Relaxed structures from a DFT study of Cl substituting for Al at the coincidence interface of NiAl(110) with O-terminated α-quartz SiO2(0001)

They can include metastable forms and reference structures, such as a clean host or a free molecule. Learned potentials proposed many of the starting structures, and made any amorphous part.

A slab (Al91ClNi92O96Si40, net moment 2.1 μB), relaxed in r2SCAN with the first 54 atoms held:
320
Lattice="8.5906 0 0 0 20.2483 0 0 0 36.5" pbc="T T F"
Si 1.721 12.199 15.049
O 2.204 10.683 15.067
Si 1.805 7.101 15.336
Si 5.924 9.851 15.316
Si 1.688 17.089 15.341
Si 6.051 14.707 15.378
Si 6.151 19.43 15.353
Si 1.35 2.234 15.541
Si 5.831 4.633 15.468
O 5.475 0.411 16.125
O 1.165 8.38 16.137
O 6.087 8.532 16.229
O 5.422 11.062 16.289
O 6.557 13.489 16.318
O 2.344 15.921 16.283
O 1.01 3.581 16.354
O 2.326 6.003 16.386
O 5.229 15.69 16.383
O 0.728 17.831 16.438
O 6.41 18.176 16.367
O 6.87 3.853 16.504
Al 2.36 9.73 16.47
O 1.416 0.973 16.603
O 4.889 5.296 16.65
O 1.46 12.817 16.575
Al 8.49 4.444 17.481
Al 3.287 5 17.531
Al 5.874 12.322 17.498
Al 5.809 16.915 17.548
Al 3.006 16.685 17.829
Al 0.069 16.781 17.811
Al 0.117 0.612 17.944
Al 2.833 0.674 17.907
Al 5.644 0.659 17.853
Al 0.334 8.46 17.875
Al 0.188 12.48 17.932
Al 2.891 12.56 17.924
Ni 1.487 14.754 17.912
Al 5.774 8.43 17.958
Ni 4.417 14.513 18.017
Ni 7.367 14.653 18.017
Al 5.869 4.613 18.116
Ni 4.17 10.477 18.078
Ni 1.561 18.764 18.133
Ni 7.201 18.951 18.122
Ni 7.101 2.482 18.219
Ni 1.925 3.15 18.195
Ni 1.363 6.28 18.234
Ni 4.206 18.799 18.171
Ni 4.3 2.659 18.31
Ni 7.466 6.517 18.319
Ni 7.521 10.481 18.267
Ni 2.962 8.428 18.371
Ni 1.549 10.507 18.466
O 3.621 18.616 6.502
O 4.516 12.815 6.594
O 8.096 16.004 6.607
O 0.291 10.148 6.721
O 0.01 0.393 6.844
O 4.614 2.854 6.846
O 8.558 5.291 6.849
O 4.347 7.27 6.869
O 5.254 11.876 7.679
O 0.923 4.362 7.766
O 5.015 16.923 7.787
O 0.914 19.725 7.818
O 5.272 1.829 7.907
O 0.966 9.304 7.918
Si 3.851 18.122 8.015
O 5.217 6.63 8.067
Si 4.051 12.869 8.143
Si 7.528 16.323 8.051
Si 8.336 10.337 8.232
O 6.294 17.475 8.17
Si 8.288 0.368 8.43
Si 4.067 2.82 8.366
Si 8.297 5.2 8.44
Si 3.971 7.628 8.401
O 2.631 12.286 8.58
O 6.917 9.771 8.678
O 6.963 14.954 8.744
O 2.582 17.402 8.699
O 2.621 2.279 8.757
O 7.056 4.423 9.071
O 2.669 7.041 9.106
O 4.366 9.041 9.065
O 0.116 11.644 9.104
O 4.424 14.1 9.106
O 8.555 17.044 9.09
O 4.405 19.229 9.068
O 7.018 19.918 9.059
O 0.128 1.601 9.386
O 4.448 3.979 9.425
O 0.093 6.423 9.421
Si 5.735 9.574 9.749
Si 1.53 12.128 9.747
Si 5.807 14.619 9.796
Si 1.384 17.335 9.763
Si 5.695 19.638 9.929
Si 1.565 2.075 9.953
Si 5.846 4.386 10.13
Si 1.427 6.998 10.13
O 5.404 10.953 10.512
O 1.348 13.519 10.524
O 1.289 18.725 10.61
O 5.352 0.792 10.682
O 1.101 8.477 10.688
O 5.469 15.914 10.69
O 1.327 3.462 10.762
O 5.669 5.838 10.816
O 6.233 8.461 10.814
O 2.006 10.987 10.791
O 6.306 13.433 10.781
O 1.714 16.15 10.816
O 2.147 0.96 10.964
O 5.999 18.516 11.059
O 6.158 3.274 11.267
O 1.823 6 11.357
Si 1.654 9.666 11.636
Si 5.829 12.111 11.556
Si 1.589 14.737 11.551
Si 6.063 7.13 11.69
Si 5.787 17.074 11.747
Si 1.778 19.814 11.689
Si 5.726 1.824 11.849
Si 1.515 4.524 11.953
O 3.014 9.156 12.33
O 2.978 14.536 12.371
O 7.461 6.893 12.469
O 7.064 11.631 12.46
O 4.531 12.421 12.477
O 0.286 14.746 12.534
O 3.071 19.316 12.513
O 7.15 16.767 12.577
O 4.382 2.007 12.742
O 0.517 10.003 12.729
O 4.486 17.105 12.73
O 0.581 20.116 12.73
O 6.929 1.279 12.766
O 0.124 4.592 12.814
O 4.872 7.338 12.763
O 2.749 4.113 12.926
Si 3.886 13.625 13.338
Si 3.948 8.472 13.431
Si 8.174 15.881 13.443
Si 8.122 11.023 13.493
Si 3.876 18.369 13.533
Si 8.121 0.66 13.641
Si 8.047 5.869 13.561
Si 3.683 3.058 13.719
O 0.822 16.733 14.042
O 4.851 9.607 14.132
O 5.102 14.36 14.113
O 5.176 19.107 14.118
O 0.359 12.251 14.18
O 0.23 1.899 14.435
O 0.664 6.548 14.374
O 4.873 3.827 14.5
O 2.901 13.115 14.5
O 6.825 5.527 14.576
O 3.068 7.731 14.569
O 7.354 10.219 14.66
O 7.587 19.859 14.745
O 2.796 2.309 14.84
O 7.402 15.331 14.755
O 2.925 17.975 14.787
Ni 7.174 16.692 19.711
Ni 4.481 12.614 19.766
Ni 7.214 12.616 19.829
Ni 1.528 16.653 19.847
Ni 4.454 16.68 19.774
Ni 7.223 0.533 19.934
Al 0.119 14.623 19.899
Al 2.967 14.637 19.869
Al 5.85 14.646 19.895
Ni 1.516 0.436 19.99
Ni 4.36 0.494 20
Al 0.158 2.54 19.965
Ni 7.339 4.531 20.022
Ni 4.299 4.556 20.016
Al 5.811 6.529 20.039
Al 2.99 6.613 20.005
Ni 7.272 8.546 19.994
Al 5.837 10.588 19.981
Ni 1.552 12.595 20.017
Al 0.062 18.701 19.99
Al 5.8 18.745 19.999
Al 5.796 2.545 20.133
Ni 1.556 4.578 20.137
Ni 4.519 8.58 20.126
Al 2.922 18.693 20.063
Al 2.912 2.479 20.179
Al 0.157 6.571 20.215
Ni 1.479 8.593 20.246
Al 0.077 10.595 20.238
Al 3.061 10.557 20.167
Ni 1.548 14.637 21.877
Ni 7.237 14.642 21.91
Ni 4.421 14.658 21.888
Al 0.061 16.657 21.884
Al 2.985 16.659 21.901
Al 5.834 16.679 21.9
Al 0.081 0.475 22.013
Al 5.825 0.479 22.034
Ni 7.285 2.502 22.032
Al 0.077 12.639 22.008
Al 3.022 12.634 21.987
Al 5.821 12.635 21.954
Ni 1.487 18.676 22.024
Ni 4.403 18.688 22.019
Ni 7.248 18.706 22.024
Al 2.942 0.46 22.058
Ni 1.484 2.498 22.094
Ni 4.386 2.5 22.095
Al 0.105 4.53 22.113
Al 2.962 4.533 22.12
Al 5.829 4.522 22.069
Ni 4.407 6.539 22.052
Ni 7.232 6.525 22.092
Ni 1.588 6.566 22.131
Al 2.999 8.573 22.13
Al 5.865 8.563 22.103
Ni 1.572 10.613 22.135
Ni 4.456 10.597 22.107
Ni 7.202 10.623 22.109
Al 0.076 8.575 22.154
Al 0.097 14.64 23.928
Al 2.974 14.647 23.927
Ni 1.521 16.658 23.879
Ni 1.563 12.614 24.015
Ni 7.22 12.632 24.045
Al 5.825 14.659 23.958
Ni 4.421 16.691 23.972
Ni 7.234 16.671 23.972
Al 0.099 18.698 24.047
Al 2.942 18.703 24.037
Al 5.829 18.697 24.045
Ni 1.508 0.488 24.068
Ni 4.395 0.474 24.065
Ni 7.262 0.467 24.071
Al 0.094 2.517 24.113
Al 2.944 2.506 24.104
Al 5.842 2.494 24.092
Ni 4.412 4.505 24.124
Ni 7.255 4.536 24.149
Ni 1.528 4.559 24.14
Al 2.997 6.55 24.142
Al 5.82 6.544 24.135
Al 0.1 6.556 24.126
Ni 4.42 8.57 24.127
Ni 7.261 8.576 24.149
Al 0.096 10.604 24.094
Al 2.988 10.602 24.103
Al 5.835 10.609 24.124
Ni 4.419 12.626 24.086
Ni 1.537 8.582 24.159
Ni 1.537 14.607 25.927
Ni 4.356 14.687 25.941
Al 0.149 16.655 25.896
Al 2.909 16.671 25.893
Al 0.102 12.626 25.99
Ni 7.299 14.654 25.951
Al 5.83 0.432 26.083
Al 0.119 0.477 26.083
Al 2.932 0.473 26.07
Ni 1.531 2.5 26.141
Ni 4.398 2.483 26.101
Ni 7.255 2.499 26.111
Al 2.974 4.524 26.14
Ni 1.567 6.568 26.121
Ni 7.24 6.56 26.133
Al 2.99 8.592 26.134
Al 5.819 8.591 26.139
Ni 1.529 10.599 26.1
Ni 4.406 10.616 26.087
Ni 7.265 10.616 26.102
Al 2.994 12.621 26.104
Al 5.822 16.657 26.097
Ni 4.376 18.689 26.051
Ni 7.275 18.676 26.069
Al 5.817 4.531 26.169
Al 0.107 4.553 26.178
Ni 4.398 6.564 26.198
Al 0.102 8.554 26.184
Al 5.778 12.702 26.194
Ni 1.526 18.72 26.156
Ni 1.529 16.645 27.838
Ni 7.36 12.636 27.928
Ni 1.469 12.658 27.926
Ni 5.865 14.722 27.936
Ni 4.154 16.587 27.868
Ni 7.489 16.658 27.864
Ni 4.356 0.505 27.974
Ni 7.286 0.496 27.984
Al 2.966 14.574 28.048
Ni 1.54 0.5 28.065
Ni 1.57 4.5 28.062
Ni 7.242 4.517 28.145
Ni 0.12 6.491 28.1
Ni 1.575 8.653 28.086
Ni 4.386 8.685 28.071
Ni 7.237 8.674 28.09
Al 0.078 14.639 28.127
Ni 5.809 18.557 28.084
Al 0.093 2.516 28.216
Al 2.983 2.529 28.224
Al 5.821 2.485 28.154
Ni 4.37 4.603 28.162
Al 5.9 6.67 28.225
Al 0.114 10.67 28.218
Al 2.954 10.696 28.159
Al 5.845 10.674 28.15
Al 0.014 18.691 28.201
Al 3.069 18.669 28.192
Al 2.876 6.6 28.268
Al 5.82 16.596 29.44
Al 5.811 20.181 29.688
Al 0.102 8.016 29.786
Al 5.825 4.564 29.999
Cl 1.534 19.307 30.036

A slab (Al92Ni92O96Si40, net moment 2 μB), relaxed in r2SCAN with the first 54 atoms held:
320
Lattice="8.5906 0 0 0 20.2483 0 0 0 36.5" pbc="T T F"
Si 1.721 12.199 15.049
O 2.204 10.683 15.067
Si 1.805 7.101 15.336
Si 5.924 9.851 15.316
Si 1.688 17.089 15.341
Si 6.051 14.707 15.378
Si 6.151 19.43 15.353
Si 1.35 2.234 15.541
Si 5.831 4.633 15.468
O 5.475 0.411 16.125
O 1.165 8.38 16.137
O 6.087 8.532 16.229
O 5.422 11.062 16.289
O 6.557 13.489 16.318
O 2.344 15.921 16.283
O 1.01 3.581 16.354
O 2.326 6.003 16.386
O 5.229 15.69 16.383
O 0.728 17.831 16.438
O 6.41 18.176 16.367
O 6.87 3.853 16.504
Al 2.36 9.73 16.47
O 1.416 0.973 16.603
O 4.889 5.296 16.65
O 1.46 12.817 16.575
Al 8.49 4.444 17.481
Al 3.287 5 17.531
Al 5.874 12.322 17.498
Al 5.809 16.915 17.548
Al 3.006 16.685 17.829
Al 0.069 16.781 17.811
Al 0.117 0.612 17.944
Al 2.833 0.674 17.907
Al 5.644 0.659 17.853
Al 0.334 8.46 17.875
Al 0.188 12.48 17.932
Al 2.891 12.56 17.924
Ni 1.487 14.754 17.912
Al 5.774 8.43 17.958
Ni 4.417 14.513 18.017
Ni 7.367 14.653 18.017
Al 5.869 4.613 18.116
Ni 4.17 10.477 18.078
Ni 1.561 18.764 18.133
Ni 7.201 18.951 18.122
Ni 7.101 2.482 18.219
Ni 1.925 3.15 18.195
Ni 1.363 6.28 18.234
Ni 4.206 18.799 18.171
Ni 4.3 2.659 18.31
Ni 7.466 6.517 18.319
Ni 7.521 10.481 18.267
Ni 2.962 8.428 18.371
Ni 1.549 10.507 18.466
O 3.618 18.619 6.504
O 4.514 12.817 6.594
O 8.094 16.005 6.605
O 0.291 10.148 6.721
O 0.009 0.395 6.843
O 4.612 2.855 6.845
O 8.557 5.292 6.85
O 4.348 7.269 6.87
O 5.251 11.876 7.678
O 0.922 4.362 7.765
O 5.014 16.925 7.785
O 0.911 19.725 7.816
O 5.272 1.83 7.906
O 0.965 9.303 7.918
Si 7.527 16.323 8.049
Si 3.849 18.122 8.016
O 5.217 6.63 8.069
Si 4.05 12.869 8.143
Si 8.335 10.337 8.232
O 6.293 17.476 8.169
Si 8.287 0.369 8.429
Si 4.066 2.82 8.365
Si 8.296 5.2 8.44
Si 3.971 7.627 8.402
O 2.628 12.287 8.579
O 6.916 9.77 8.678
O 6.961 14.955 8.742
O 2.58 17.401 8.699
O 2.62 2.279 8.757
O 7.056 4.423 9.072
O 2.669 7.039 9.106
O 4.365 9.041 9.066
O 0.115 11.643 9.105
O 4.423 14.099 9.107
O 8.553 17.044 9.089
O 4.404 19.228 9.07
O 7.016 19.92 9.057
O 0.128 1.6 9.385
O 4.447 3.979 9.424
O 0.093 6.423 9.422
Si 5.734 9.573 9.749
Si 1.529 12.128 9.747
Si 5.807 14.618 9.795
Si 1.383 17.335 9.763
Si 5.695 19.638 9.929
Si 1.565 2.074 9.953
Si 5.845 4.386 10.13
Si 1.427 6.998 10.131
O 5.404 10.953 10.512
O 1.347 13.518 10.525
O 1.287 18.725 10.611
O 5.352 0.792 10.682
O 1.102 8.476 10.689
O 5.47 15.913 10.69
O 1.327 3.461 10.763
O 5.668 5.838 10.815
O 6.234 8.461 10.814
O 2.007 10.986 10.79
O 6.307 13.432 10.78
O 1.712 16.149 10.816
O 2.147 0.959 10.963
O 6 18.515 11.057
O 6.157 3.275 11.268
O 1.823 5.999 11.357
Si 1.655 9.666 11.635
Si 5.829 12.111 11.555
Si 1.588 14.736 11.551
Si 6.063 7.13 11.69
Si 5.788 17.074 11.746
Si 1.777 19.813 11.689
Si 5.725 1.824 11.849
Si 1.515 4.524 11.954
O 3.014 9.156 12.33
O 2.978 14.537 12.372
O 7.461 6.892 12.469
O 7.064 11.631 12.46
O 4.531 12.422 12.476
O 0.285 14.746 12.535
O 3.07 19.315 12.512
O 7.151 16.767 12.577
O 4.382 2.006 12.743
O 0.518 10.004 12.728
O 4.488 17.105 12.73
O 0.581 20.116 12.73
O 6.929 1.28 12.767
O 0.125 4.592 12.815
O 4.872 7.338 12.763
O 2.749 4.112 12.926
Si 3.886 13.626 13.338
Si 3.948 8.472 13.431
Si 8.174 15.881 13.443
Si 8.122 11.023 13.493
Si 3.876 18.368 13.533
Si 8.121 0.66 13.641
Si 8.047 5.869 13.562
Si 3.683 3.058 13.72
O 0.822 16.733 14.042
O 4.851 9.607 14.132
O 5.101 14.36 14.114
O 5.176 19.108 14.118
O 0.358 12.251 14.18
O 0.23 1.899 14.435
O 0.664 6.549 14.374
O 4.873 3.827 14.5
O 2.901 13.115 14.499
O 6.825 5.527 14.576
O 3.068 7.731 14.569
O 7.354 10.218 14.66
O 7.587 19.859 14.744
O 2.796 2.309 14.84
O 7.402 15.331 14.755
O 2.925 17.975 14.787
Ni 7.176 16.687 19.718
Ni 4.481 12.614 19.767
Ni 7.213 12.616 19.825
Ni 1.525 16.652 19.849
Ni 4.454 16.678 19.778
Ni 7.222 0.534 19.929
Al 0.122 14.619 19.902
Al 2.964 14.635 19.872
Al 5.85 14.644 19.899
Ni 1.516 0.437 19.987
Ni 4.361 0.492 19.993
Al 0.159 2.54 19.963
Ni 7.339 4.529 20.024
Ni 4.301 4.554 20.02
Al 5.811 6.528 20.04
Al 2.99 6.611 20.006
Ni 7.273 8.546 19.996
Al 5.838 10.588 19.981
Ni 1.553 12.587 20.023
Al 0.061 18.698 19.986
Al 5.802 18.743 19.991
Al 5.795 2.544 20.132
Ni 1.558 4.577 20.141
Ni 4.519 8.579 20.126
Al 2.919 18.689 20.057
Al 2.913 2.479 20.177
Al 0.159 6.569 20.218
Ni 1.479 8.594 20.244
Al 0.075 10.595 20.237
Al 3.062 10.557 20.167
Ni 1.546 14.633 21.889
Ni 7.241 14.644 21.918
Ni 4.417 14.657 21.893
Al 0.066 16.654 21.897
Al 2.977 16.654 21.903
Al 5.834 16.673 21.909
Al 0.075 0.474 22.003
Al 2.947 0.458 22.048
Al 5.824 0.476 22.023
Ni 7.286 2.501 22.029
Al 0.077 12.637 22.012
Al 3.022 12.632 21.993
Al 5.821 12.634 21.953
Ni 1.486 18.681 22.014
Ni 4.405 18.68 21.998
Ni 7.245 18.692 22.009
Ni 1.488 2.493 22.092
Ni 4.382 2.498 22.095
Al 0.112 4.527 22.116
Al 2.961 4.53 22.126
Al 5.826 4.52 22.071
Ni 4.404 6.538 22.053
Ni 7.234 6.521 22.091
Ni 1.592 6.56 22.14
Al 3.001 8.57 22.13
Al 5.866 8.559 22.104
Ni 1.572 10.608 22.132
Ni 4.458 10.595 22.108
Ni 7.202 10.621 22.109
Al 0.074 8.571 22.154
Al 0.104 14.64 23.946
Al 2.97 14.645 23.944
Ni 1.534 16.662 23.905
Ni 1.506 0.481 24.04
Ni 1.562 12.608 24.022
Ni 7.218 12.628 24.04
Al 5.819 14.655 23.958
Ni 4.404 16.684 23.973
Ni 7.234 16.666 23.994
Al 0.09 18.695 24.019
Al 2.946 18.698 24.005
Al 5.822 18.693 24.028
Ni 4.405 0.473 24.052
Ni 7.249 0.482 24.059
Al 0.087 2.513 24.104
Al 2.952 2.498 24.107
Al 5.84 2.494 24.09
Ni 4.402 4.503 24.134
Ni 7.258 4.532 24.135
Al 0.101 6.55 24.126
Al 5.82 6.537 24.129
Ni 1.536 8.585 24.15
Ni 4.424 8.567 24.127
Al 0.093 10.602 24.094
Al 2.99 10.598 24.104
Al 5.839 10.605 24.125
Ni 4.421 12.62 24.088
Ni 1.537 4.542 24.176
Al 2.997 6.548 24.154
Ni 7.26 8.565 24.156
Ni 7.284 14.669 25.948
Al 0.175 16.657 25.924
Al 0.094 12.628 25.99
Ni 1.546 14.618 25.97
Ni 4.353 14.682 25.951
Al 2.911 16.673 25.96
Ni 4.331 18.693 26.002
Ni 7.295 18.657 26.02
Al 5.832 0.409 26.101
Al 0.099 0.48 26.059
Al 2.951 0.478 26.05
Ni 1.523 2.512 26.113
Ni 4.418 2.476 26.115
Ni 7.245 2.485 26.113
Al 5.832 4.522 26.146
Ni 1.559 6.552 26.129
Ni 7.237 6.564 26.127
Al 2.992 8.589 26.127
Al 5.822 8.581 26.145
Ni 1.528 10.601 26.096
Ni 4.413 10.612 26.089
Ni 7.265 10.608 26.106
Al 2.998 12.621 26.106
Al 5.784 16.662 26.086
Ni 1.528 18.713 26.052
Al 0.089 4.547 26.183
Al 2.986 4.517 26.183
Ni 4.407 6.553 26.203
Al 0.106 8.551 26.181
Al 5.78 12.705 26.205
Ni 1.484 12.643 27.921
Ni 7.351 12.617 27.94
Ni 4.184 16.596 27.946
Ni 7.455 16.658 27.851
Ni 5.79 18.535 27.948
Ni 1.541 0.448 27.971
Ni 4.388 0.468 28.026
Ni 7.269 0.515 28.039
Ni 5.867 14.762 27.955
Ni 1.489 16.687 28.029
Ni 7.234 4.492 28.07
Ni 0.106 6.472 28.101
Ni 7.243 8.622 28.096
Ni 1.575 8.671 28.077
Ni 4.405 8.666 28.07
Al 0.076 14.597 28.059
Al 2.986 14.579 28.073
Al 0.049 18.773 28.099
Al 2.967 2.43 28.17
Al 0.106 2.475 28.22
Al 5.818 2.515 28.226
Ni 1.547 4.474 28.151
Ni 4.433 4.578 28.165
Al 2.883 6.649 28.22
Al 5.858 10.643 28.158
Al 0.111 10.658 28.214
Al 2.968 10.688 28.154
Al 3.022 18.689 28.156
Al 5.916 6.587 28.27
Al 5.863 16.745 29.574
Al 5.86 19.94 29.717
Al 0.149 7.994 29.788
Al 8.584 16.688 29.948
Al 2.971 4.538 29.989
